Relaxed point defects in AsS (Pbcn)

Each is one defect in a periodic cell, named by the atoms that it adds and removes. Nearby atoms may have rearranged, and its site needn't be the most stable one. Unless it was free, the lattice is the bulk crystal's, which may come from another functional.

Ge in place of one As atom (As63GeS64, atomic moments summing to 0.6 μB), relaxed in r2SCAN+rVV10:
128
Lattice="7.4808 -10.3428 0 -7.4808 -10.3428 0 0 0 -18.4633" pbc="T T T"
As -4.756 -11.458 -17.864
As 2.698 -11.452 -17.853
As 1.038 -6.255 -17.853
Ge 1.032 -16.66 -17.752
S 0.849 -14.313 -17.655
S -4.59 -9.217 -17.677
S 2.892 -9.207 -17.669
S 0.836 -4.02 -17.66
S -2.711 -14.31 -17.473
S 6.473 -9.16 -17.513
S -1.01 -9.14 -17.514
S -2.744 -3.983 -17.5
As -2.754 -16.447 -16.765
As -0.979 -11.28 -16.773
As 6.498 -11.288 -16.752
As -2.767 -6.125 -16.761
S 2.889 -16.249 -15.383
S -6.616 -11.051 -15.412
S 0.863 -11.046 -15.418
S 2.873 -5.891 -15.408
S -2.726 -11.21 -15.258
S -1.004 -6.045 -15.258
S -1.005 -16.394 -15.24
S 4.751 -11.212 -15.244
As 0.909 -19.23 -14.756
As -4.646 -14.068 -14.772
As 2.82 -14.083 -14.762
As 0.913 -8.882 -14.759
As -0.944 -14.216 -14.686
As -2.791 -9.037 -14.671
As 4.695 -9.033 -14.668
As -0.954 -3.87 -14.677
As 0.959 -14.209 -13.059
As -4.701 -9.026 -13.056
As 2.778 -9.027 -13.059
As 0.964 -3.86 -13.072
As -0.911 -19.218 -12.979
As 4.653 -14.054 -12.987
As -2.829 -14.05 -12.997
As -0.91 -8.882 -12.989
S 1.019 -16.381 -12.458
S -4.752 -11.198 -12.456
S 2.725 -11.199 -12.456
S 1.014 -6.031 -12.469
S -2.87 -16.206 -12.31
S -0.871 -11.038 -12.302
S 6.613 -11.034 -12.302
S -2.865 -5.866 -12.3
As 2.772 -16.451 -10.96
As -6.509 -11.27 -10.96
As 0.97 -11.275 -10.96
As 2.768 -6.103 -10.973
S 2.739 -14.32 -10.192
S -6.474 -9.143 -10.185
S 1.004 -9.147 -10.188
S 2.731 -3.97 -10.202
S -0.837 -14.382 -10.033
S -2.897 -9.207 -10.026
S 4.583 -9.206 -10.027
S -0.838 -4.037 -10.039
As -1.02 -16.624 -9.851
As -2.722 -11.449 -9.859
As 4.759 -11.448 -9.86
As -1.028 -6.277 -9.856
As 1.024 -14.409 -8.614
As -4.76 -9.237 -8.607
As 2.719 -9.238 -8.61
As 1.021 -4.071 -8.615
S 0.84 -16.65 -8.432
S -4.586 -11.48 -8.445
S 2.895 -11.48 -8.446
S 0.836 -6.311 -8.44
S -2.734 -16.712 -8.275
S -1.008 -11.541 -8.284
S 6.473 -11.539 -8.285
S -2.736 -6.373 -8.273
As -2.769 -14.58 -7.504
As -0.974 -9.411 -7.511
As 6.509 -9.41 -7.51
As -2.771 -4.243 -7.494
S 2.869 -14.825 -6.153
S -6.612 -9.653 -6.171
S 0.868 -9.655 -6.172
S 2.857 -4.481 -6.183
S -1.015 -14.647 -6.007
S -2.73 -9.485 -6.018
S 4.753 -9.487 -6.017
S -1.008 -4.316 -6.013
As 0.916 -11.815 -5.493
As 2.834 -6.634 -5.485
As 0.911 -1.469 -5.488
As -0.952 -16.816 -5.39
As -2.782 -11.655 -5.41
As 4.695 -11.658 -5.408
As -4.652 -6.635 -5.446
As -0.965 -6.486 -5.4
As 0.95 -16.792 -3.752
As -4.698 -11.633 -3.8
As 2.78 -11.648 -3.795
As 0.955 -6.467 -3.802
As -0.903 -11.789 -3.719
As -2.824 -6.583 -3.681
As 4.657 -6.583 -3.702
As -0.91 -1.441 -3.716
S 1.031 -14.619 -3.195
S -4.753 -9.456 -3.215
S 2.728 -9.465 -3.226
S 0.992 -4.29 -3.22
S -2.91 -14.749 -3.127
S -0.871 -9.622 -3.071
S 6.613 -9.618 -3.067
S -2.856 -4.414 -3.071
As 2.786 -14.603 -1.662
As -6.509 -9.384 -1.712
As 0.974 -9.383 -1.727
As 2.773 -4.191 -1.744
S 2.763 -16.737 -1.001
S -6.48 -11.525 -0.968
S 0.987 -11.512 -0.959
S 2.751 -6.327 -0.973
S -0.884 -16.676 -0.794
S -2.891 -11.473 -0.812
S 4.57 -11.477 -0.809
S -0.836 -6.298 -0.801
As -0.953 -14.458 -0.58
As -2.728 -9.228 -0.633
As 4.752 -9.236 -0.625
As -1.029 -4.06 -0.627

Ge in place of one As atom (As63GeS64, charge -1), relaxed in r2SCAN+rVV10:
128
Lattice="7.4808 -10.3428 0 -7.4808 -10.3428 0 0 0 -18.4633" pbc="T T T"
As -4.745 -11.475 -17.865
As 2.699 -11.465 -17.859
As 1.031 -6.26 -17.85
Ge 1.005 -16.757 -17.748
S 0.866 -14.372 -17.659
S -4.587 -9.232 -17.681
S 2.888 -9.217 -17.672
S 0.837 -4.025 -17.673
S -2.718 -14.311 -17.484
S 6.474 -9.159 -17.517
S -1.006 -9.146 -17.512
S -2.747 -3.98 -17.516
As -2.758 -16.44 -16.781
As -0.975 -11.286 -16.766
As -2.788 -6.109 -16.754
As 6.498 -11.288 -16.749
S 2.887 -16.219 -15.368
S -6.618 -11.041 -15.407
S 0.867 -11.047 -15.412
S 2.866 -5.877 -15.412
S -2.727 -11.207 -15.254
S -1.01 -6.031 -15.258
S -1.021 -16.383 -15.242
S 4.752 -11.203 -15.242
As -4.66 -14.061 -14.762
As 0.909 -8.884 -14.751
As 0.908 -19.218 -14.749
As -0.952 -14.204 -14.69
As 2.834 -14.052 -14.747
As -2.788 -9.029 -14.673
As 4.697 -9.023 -14.667
As -0.957 -3.856 -14.671
As 0.956 -14.195 -13.063
As -4.699 -9.014 -13.052
As 2.781 -9.012 -13.054
As 0.955 -3.847 -13.06
As -0.912 -19.204 -12.973
As -2.832 -14.035 -12.998
As 4.657 -14.039 -12.973
As -0.916 -8.861 -12.982
S 1.017 -16.366 -12.45
S -4.754 -11.189 -12.456
S 2.726 -11.189 -12.457
S 1.01 -6.019 -12.448
S -2.87 -16.191 -12.302
S -0.87 -11.022 -12.304
S 6.61 -11.023 -12.299
S -2.866 -5.854 -12.287
As 2.77 -16.447 -10.952
As -6.509 -11.273 -10.961
As 0.97 -11.273 -10.962
As 2.77 -6.094 -10.959
S 2.735 -14.318 -10.18
S -6.475 -9.146 -10.179
S 1.005 -9.146 -10.182
S 2.735 -3.969 -10.183
S -0.84 -14.381 -10.025
S -2.895 -9.209 -10.021
S 4.588 -9.208 -10.02
S -0.849 -4.039 -10.024
As -1.018 -16.622 -9.859
As -2.722 -11.451 -9.858
As 4.76 -11.45 -9.858
As -1.023 -6.279 -9.861
As 1.02 -14.41 -8.602
As -4.759 -9.235 -8.605
As 2.72 -9.236 -8.607
As 1.015 -4.065 -8.606
S 0.841 -16.65 -8.436
S -4.588 -11.478 -8.445
S 2.894 -11.478 -8.445
S 0.843 -6.307 -8.45
S -2.736 -16.712 -8.289
S -1.006 -11.539 -8.286
S 6.475 -11.539 -8.284
S -2.742 -6.373 -8.287
As -2.77 -14.584 -7.513
As -0.972 -9.41 -7.506
As 6.51 -9.413 -7.498
As -2.778 -4.246 -7.508
S 2.867 -14.839 -6.159
S -6.606 -9.657 -6.165
S 0.872 -9.661 -6.171
S 2.853 -4.489 -6.197
S -1.017 -14.66 -6.015
S -2.73 -9.493 -6.015
S 4.75 -9.493 -6.011
S -1.003 -4.319 -6.044
As 0.916 -11.824 -5.493
As 2.828 -6.641 -5.489
As 0.909 -1.476 -5.483
As -0.95 -16.828 -5.386
As -2.781 -11.668 -5.413
As 4.701 -11.668 -5.405
As -4.65 -6.647 -5.441
As -0.962 -6.488 -5.412
As 2.783 -11.664 -3.794
As -4.697 -11.643 -3.797
As 0.95 -6.478 -3.807
As 0.951 -16.813 -3.744
As -0.904 -11.813 -3.722
As -2.808 -6.594 -3.688
As 4.648 -6.602 -3.709
As -0.908 -1.456 -3.708
S 1.03 -14.641 -3.19
S -4.747 -9.465 -3.211
S 2.727 -9.478 -3.227
S 0.989 -4.303 -3.216
S -2.916 -14.768 -3.131
S -0.866 -9.643 -3.077
S 6.619 -9.631 -3.062
S -2.847 -4.43 -3.073
As -6.501 -9.389 -1.703
As 0.975 -9.396 -1.727
As 2.777 -4.206 -1.739
As 2.785 -14.635 -1.649
S 2.775 -16.753 -1.006
S -6.476 -11.534 -0.965
S 0.985 -11.528 -0.959
S 2.745 -6.337 -0.964
S -0.923 -16.673 -0.808
S -2.88 -11.479 -0.806
S 4.572 -11.479 -0.81
S -0.845 -6.302 -0.792
As -0.93 -14.456 -0.585
As -2.725 -9.231 -0.631
As 4.752 -9.235 -0.624
As -1.032 -4.064 -0.638

One interstitial H atom (As64HS64, charge +1), relaxed in r2SCAN+rVV10:
129
Lattice="7.4808 -10.3428 0 -7.4808 -10.3428 0 0 0 -18.4633" pbc="T T T"
As 1.021 -16.602 -17.824
As -4.747 -11.435 -17.844
As 2.725 -11.441 -17.845
As 1.02 -6.255 -17.83
S 0.856 -14.36 -17.665
S -4.576 -9.193 -17.678
S 2.894 -9.194 -17.661
S 0.849 -4.013 -17.664
S -2.733 -14.3 -17.514
S -0.979 -9.13 -17.504
S 6.485 -9.132 -17.509
S -2.736 -3.961 -17.505
As -2.768 -16.433 -16.749
As -0.95 -11.262 -16.732
As 6.506 -11.266 -16.74
As -2.763 -6.096 -16.743
S 2.877 -16.198 -15.4
S -6.609 -11.019 -15.405
S 0.898 -11.016 -15.391
S 2.875 -5.844 -15.404
S -1.008 -16.353 -15.257
S 4.745 -11.182 -15.253
S -1.003 -6.011 -15.251
S -2.709 -11.182 -15.243
As 0.907 -19.198 -14.744
As -0.952 -14.178 -14.665
As -4.651 -14.023 -14.74
As 2.831 -14.034 -14.742
As -2.772 -9.003 -14.66
As 4.699 -9.001 -14.67
As 0.926 -8.853 -14.72
As -0.953 -3.834 -14.66
As -4.699 -9.006 -13.055
As -0.918 -19.208 -12.973
As 0.96 -14.177 -13.049
As -2.825 -14.02 -12.974
As 4.652 -14.028 -12.971
As 2.806 -8.987 -13.035
As -0.901 -8.835 -12.961
As 0.962 -3.831 -13.046
S 1.015 -16.357 -12.463
S -4.754 -11.188 -12.474
S 1.021 -6.007 -12.454
S 2.767 -11.154 -12.395
S -2.862 -16.183 -12.308
S -0.837 -10.999 -12.276
S 6.589 -11.033 -12.318
S -2.86 -5.849 -12.308
As 2.776 -16.444 -10.975
As -6.519 -11.29 -10.996
As 2.78 -6.092 -10.961
As 0.991 -11.268 -10.925
S 2.741 -14.322 -10.187
S -6.495 -9.146 -10.234
S 2.75 -3.964 -10.181
S -2.879 -9.202 -10.094
S 1.049 -9.14 -10.124
S -0.842 -14.371 -10.043
S -0.83 -4.033 -10.025
As -1.013 -16.609 -9.902
As -2.726 -11.457 -9.902
As 4.727 -11.512 -9.854
As -1.004 -6.276 -9.863
S 4.659 -9.238 -9.822
As -4.734 -9.196 -8.728
As 1.019 -14.415 -8.62
As 1.037 -4.063 -8.61
S 0.837 -16.655 -8.469
S -4.601 -11.441 -8.487
As 2.658 -9.299 -8.461
S 2.873 -11.546 -8.413
S 0.855 -6.303 -8.441
S -2.728 -16.727 -8.306
S -1.031 -11.55 -8.312
S 6.462 -11.591 -8.292
S -2.727 -6.385 -8.291
As 6.326 -9.42 -7.707
As -2.759 -14.608 -7.514
As -1.011 -9.425 -7.522
As -2.771 -4.264 -7.517
S 2.862 -14.845 -6.182
S 0.86 -9.685 -6.204
S 2.882 -4.507 -6.173
S -6.605 -9.799 -6.141
S -1 -14.672 -6.018
S -2.735 -9.515 -6.007
S 4.738 -9.509 -6.05
S -1.021 -4.336 -6.016
As 0.925 -11.849 -5.513
As 2.842 -6.659 -5.481
As -4.653 -6.648 -5.474
As -0.951 -16.83 -5.389
As -2.768 -11.688 -5.396
As 4.71 -11.692 -5.434
As -0.957 -6.503 -5.408
As 0.957 -1.626 -5.398
H 0.227 -19.642 -5.015
As 0.964 -16.804 -3.774
As 2.793 -11.663 -3.818
As 0.964 -6.478 -3.797
As -0.878 -11.818 -3.727
As -4.639 -11.694 -3.723
As -2.825 -6.642 -3.708
As 4.656 -6.621 -3.7
As -0.921 -1.478 -3.696
S 1.022 -14.635 -3.195
S -4.732 -9.492 -3.226
S 2.737 -9.482 -3.249
S 1.014 -4.301 -3.214
S -2.87 -14.799 -3.056
S -0.855 -9.647 -3.087
S 6.651 -9.636 -3.134
S -2.868 -4.473 -3.065
As 2.787 -14.567 -1.697
As -6.469 -9.387 -1.714
As 0.986 -9.397 -1.745
As 2.773 -4.22 -1.703
S -6.474 -11.518 -0.967
S 1.014 -11.522 -0.96
S 2.744 -16.696 -0.936
S 2.736 -6.35 -0.947
S -0.841 -16.63 -0.782
S -2.872 -11.457 -0.78
S 4.59 -11.445 -0.798
S -0.841 -6.282 -0.788
As -1.009 -14.388 -0.615
As -2.694 -9.214 -0.61
As 4.75 -9.201 -0.59
As -1.019 -4.043 -0.609

One interstitial H atom (As64HS64, charge -1), loosely relaxed in r2SCAN+rVV10:
129
Lattice="7.4808 -10.3428 0 -7.4808 -10.3428 0 0 0 -18.4633" pbc="T T T"
As -4.682 -11.597 -17.953
As 2.682 -11.433 -17.863
As 1.021 -6.264 -17.851
As 1 -16.581 -17.834
S -4.546 -9.283 -17.765
S 0.769 -14.352 -17.614
S 2.908 -9.204 -17.649
S 0.893 -4.015 -17.626
S 6.517 -9.184 -17.49
S -1.036 -9.091 -17.502
S -2.717 -3.905 -17.46
S -2.819 -14.448 -17.441
As -1.018 -11.259 -16.87
As -2.764 -16.568 -16.658
As 6.55 -11.305 -16.707
As -2.753 -6.05 -16.727
S 0.85 -11.053 -15.472
S 2.886 -16.189 -15.379
S -2.731 -11.233 -15.298
S -6.606 -11.069 -15.338
S 2.865 -5.943 -15.327
S -1.002 -16.424 -15.18
S 4.756 -11.227 -15.243
S -1.005 -6.005 -15.217
As 0.902 -8.905 -14.79
As 0.904 -19.25 -14.715
As -0.973 -14.228 -14.655
As -4.658 -14.104 -14.712
As 2.823 -14.031 -14.711
As -2.805 -9.063 -14.704
As 4.705 -9.056 -14.653
As -0.95 -3.838 -14.612
As 2.763 -9.038 -13.078
As 0.941 -14.197 -13.033
As -4.687 -9.043 -13.048
As -0.922 -8.878 -13.023
As 0.963 -3.858 -13.003
As -0.921 -19.221 -12.942
As -2.835 -14.065 -12.949
As 4.644 -14.026 -12.934
S 2.715 -11.206 -12.46
S 1.016 -16.375 -12.439
S -4.743 -11.214 -12.435
S 0.998 -6.034 -12.405
S -2.878 -16.222 -12.256
S -0.879 -11.036 -12.325
S 6.617 -11.041 -12.273
S -2.871 -5.85 -12.275
As 0.954 -11.279 -10.972
As 2.765 -16.449 -10.94
As -6.5 -11.289 -10.936
As 2.757 -6.121 -10.918
S 2.726 -14.321 -10.165
S -6.467 -9.155 -10.178
S 0.998 -9.15 -10.2
S 2.732 -3.991 -10.147
S -0.852 -14.398 -10.01
S -2.893 -9.209 -10.025
S 4.581 -9.212 -10.036
S -0.852 -4.043 -9.997
As -2.722 -11.451 -9.869
As 4.758 -11.452 -9.877
As -1.026 -16.638 -9.837
As -1.032 -6.284 -9.838
As 1.008 -14.415 -8.589
As -4.753 -9.242 -8.599
As 2.713 -9.245 -8.618
As 1.01 -4.072 -8.575
S 2.89 -11.485 -8.464
S 0.838 -16.655 -8.417
S -4.579 -11.485 -8.441
S 0.827 -6.313 -8.411
S -2.745 -16.722 -8.264
S -1 -11.539 -8.301
S 6.472 -11.546 -8.298
S -2.753 -6.369 -8.269
As -2.778 -14.587 -7.503
As -0.96 -9.403 -7.547
As 6.515 -9.416 -7.529
As -2.787 -4.238 -7.496
S 2.852 -14.825 -6.153
S -6.611 -9.66 -6.182
S 0.886 -9.665 -6.215
S 2.864 -4.486 -6.157
S -1.03 -14.658 -6.005
S -2.712 -9.475 -6.046
S 4.751 -9.484 -6.049
S -1.032 -4.308 -6.002
As 0.929 -11.818 -5.508
As -4.661 -6.638 -5.451
As 2.819 -6.647 -5.473
As 0.918 -1.475 -5.483
As -0.969 -16.83 -5.395
As 4.701 -11.652 -5.423
As -2.772 -11.643 -5.424
As -0.994 -6.479 -5.385
As 0.938 -16.789 -3.772
As -4.673 -11.64 -3.793
As 2.789 -11.63 -3.813
As 0.936 -6.463 -3.796
As -0.9 -11.723 -3.732
As -2.855 -6.557 -3.669
As 4.64 -6.618 -3.699
As -0.912 -1.434 -3.722
S 0.946 -14.597 -3.235
S -4.741 -9.461 -3.238
S -0.813 -9.544 -3.174
S 2.763 -9.455 -3.229
S 1.008 -4.29 -3.234
S 6.609 -9.613 -3.079
S -2.881 -14.801 -3.035
S -2.91 -4.381 -3.043
As 0.971 -9.347 -1.765
As 2.694 -14.464 -1.739
As -6.491 -9.43 -1.715
As 2.746 -4.238 -1.693
S -6.483 -11.573 -1.056
S 2.688 -16.578 -0.963
S 0.965 -11.476 -0.984
S 2.716 -6.394 -0.97
S -0.865 -16.691 -0.754
S -2.933 -11.963 -0.756
S 4.571 -11.465 -0.795
S -0.821 -6.183 -0.798
As -1.142 -14.435 -0.557
As 4.785 -9.237 -0.587
As -2.738 -9.111 -0.631
As -0.985 -3.956 -0.55
H -2.811 -7.605 -0.406

One interstitial H atom (As64HS64, atomic moments summing to 0.7 μB), relaxed in r2SCAN+rVV10:
129
Lattice="7.4808 -10.3428 0 -7.4808 -10.3428 0 0 0 -18.4633" pbc="T T T"
As -4.755 -11.563 -17.928
As 2.698 -11.443 -17.877
As 1.016 -16.601 -17.812
S -4.538 -9.27 -17.788
As 1.026 -6.262 -17.834
S 2.905 -9.21 -17.659
S 0.799 -14.37 -17.612
S 0.88 -4.016 -17.622
S 6.506 -9.182 -17.492
S -1.029 -9.136 -17.546
S -2.726 -3.934 -17.469
S -2.778 -14.423 -17.448
As -1.005 -11.3 -16.82
As -2.761 -16.548 -16.669
As 6.531 -11.309 -16.712
As -2.763 -6.081 -16.741
S 0.846 -11.057 -15.46
S 2.881 -16.213 -15.387
S -2.741 -11.24 -15.297
S -6.618 -11.077 -15.347
S 2.865 -5.938 -15.342
S -0.999 -16.423 -15.19
S 4.746 -11.233 -15.247
S -1.013 -6.03 -15.234
As 0.886 -8.904 -14.777
As 0.901 -19.257 -14.714
As -4.657 -14.107 -14.71
As 2.821 -14.054 -14.71
As -2.803 -9.071 -14.686
As 4.695 -9.06 -14.657
As -0.968 -14.235 -14.636
As -0.956 -3.862 -14.623
As 2.757 -9.045 -13.073
As 0.948 -14.219 -13.021
As -4.692 -9.052 -13.041
As -0.928 -8.902 -13.002
As 0.955 -3.879 -13.01
As -0.93 -19.231 -12.945
As -2.837 -14.074 -12.939
As 4.645 -14.056 -12.94
S 2.712 -11.216 -12.47
S 1.018 -16.394 -12.427
S -4.752 -11.226 -12.445
S 0.995 -6.052 -12.405
S -2.88 -16.232 -12.257
S -0.881 -11.063 -12.32
S 6.605 -11.05 -12.279
S -2.871 -5.875 -12.272
As 0.958 -11.289 -10.972
As 2.769 -16.458 -10.927
As -6.509 -11.293 -10.945
As 2.756 -6.122 -10.915
S 2.731 -14.325 -10.169
S -6.474 -9.155 -10.195
S 0.994 -9.156 -10.204
S 2.73 -3.989 -10.158
S -0.851 -14.393 -10.016
S -2.893 -9.215 -10.034
S 4.573 -9.212 -10.033
S -0.85 -4.04 -10.006
As -2.724 -11.456 -9.852
As -1.027 -16.632 -9.829
As 4.758 -11.45 -9.844
As -1.031 -6.28 -9.829
As 1.01 -14.408 -8.596
As -4.758 -9.234 -8.62
As 2.705 -9.238 -8.621
As 1.012 -4.065 -8.584
S 0.838 -16.647 -8.41
S -4.586 -11.475 -8.433
S 2.888 -11.476 -8.43
S 0.829 -6.304 -8.404
S -2.745 -16.709 -8.254
S -1.004 -11.531 -8.281
S 6.475 -11.53 -8.267
S -2.752 -6.358 -8.255
As -2.774 -14.572 -7.503
As -0.971 -9.393 -7.532
As 6.514 -9.392 -7.513
As -2.781 -4.22 -7.507
S 2.857 -14.787 -6.159
S -6.604 -9.621 -6.172
S 0.869 -9.627 -6.186
S 2.867 -4.455 -6.155
S -1.025 -14.633 -6.002
S 4.75 -9.455 -6.028
S -2.729 -9.448 -6.038
S -1.029 -4.28 -6.006
As 0.898 -11.776 -5.477
As -4.66 -6.597 -5.464
As 2.823 -6.614 -5.477
As 0.918 -1.435 -5.482
As -0.963 -16.806 -5.402
As -2.78 -11.617 -5.422
As 4.695 -11.627 -5.423
As -0.98 -6.45 -5.398
As 0.942 -16.785 -3.782
As -4.677 -11.626 -3.795
As 2.783 -11.613 -3.805
As 0.942 -6.448 -3.799
As -0.938 -11.724 -3.701
As -2.843 -6.556 -3.694
As 4.648 -6.609 -3.707
As -0.913 -1.419 -3.726
S 0.971 -14.605 -3.208
S -4.717 -9.452 -3.202
S 2.737 -9.434 -3.234
S 1.011 -4.279 -3.213
S 6.619 -9.594 -3.089
S -0.861 -9.546 -3.106
S -2.875 -14.795 -3.035
S -2.903 -4.391 -3.038
As 2.72 -14.493 -1.711
As -6.503 -9.399 -1.719
As 0.978 -9.344 -1.742
As 2.757 -4.232 -1.695
S -6.506 -11.549 -1.041
S 0.975 -11.486 -0.993
S 2.725 -6.376 -0.952
S 2.709 -16.62 -0.946
S -0.845 -16.684 -0.754
S -2.98 -11.909 -0.761
S 4.573 -11.461 -0.82
S -0.819 -6.207 -0.794
H -2.692 -7.733 -0.747
As -1.086 -14.443 -0.562
As -2.707 -9.28 -0.644
As 4.782 -9.231 -0.598
As -0.996 -3.978 -0.558
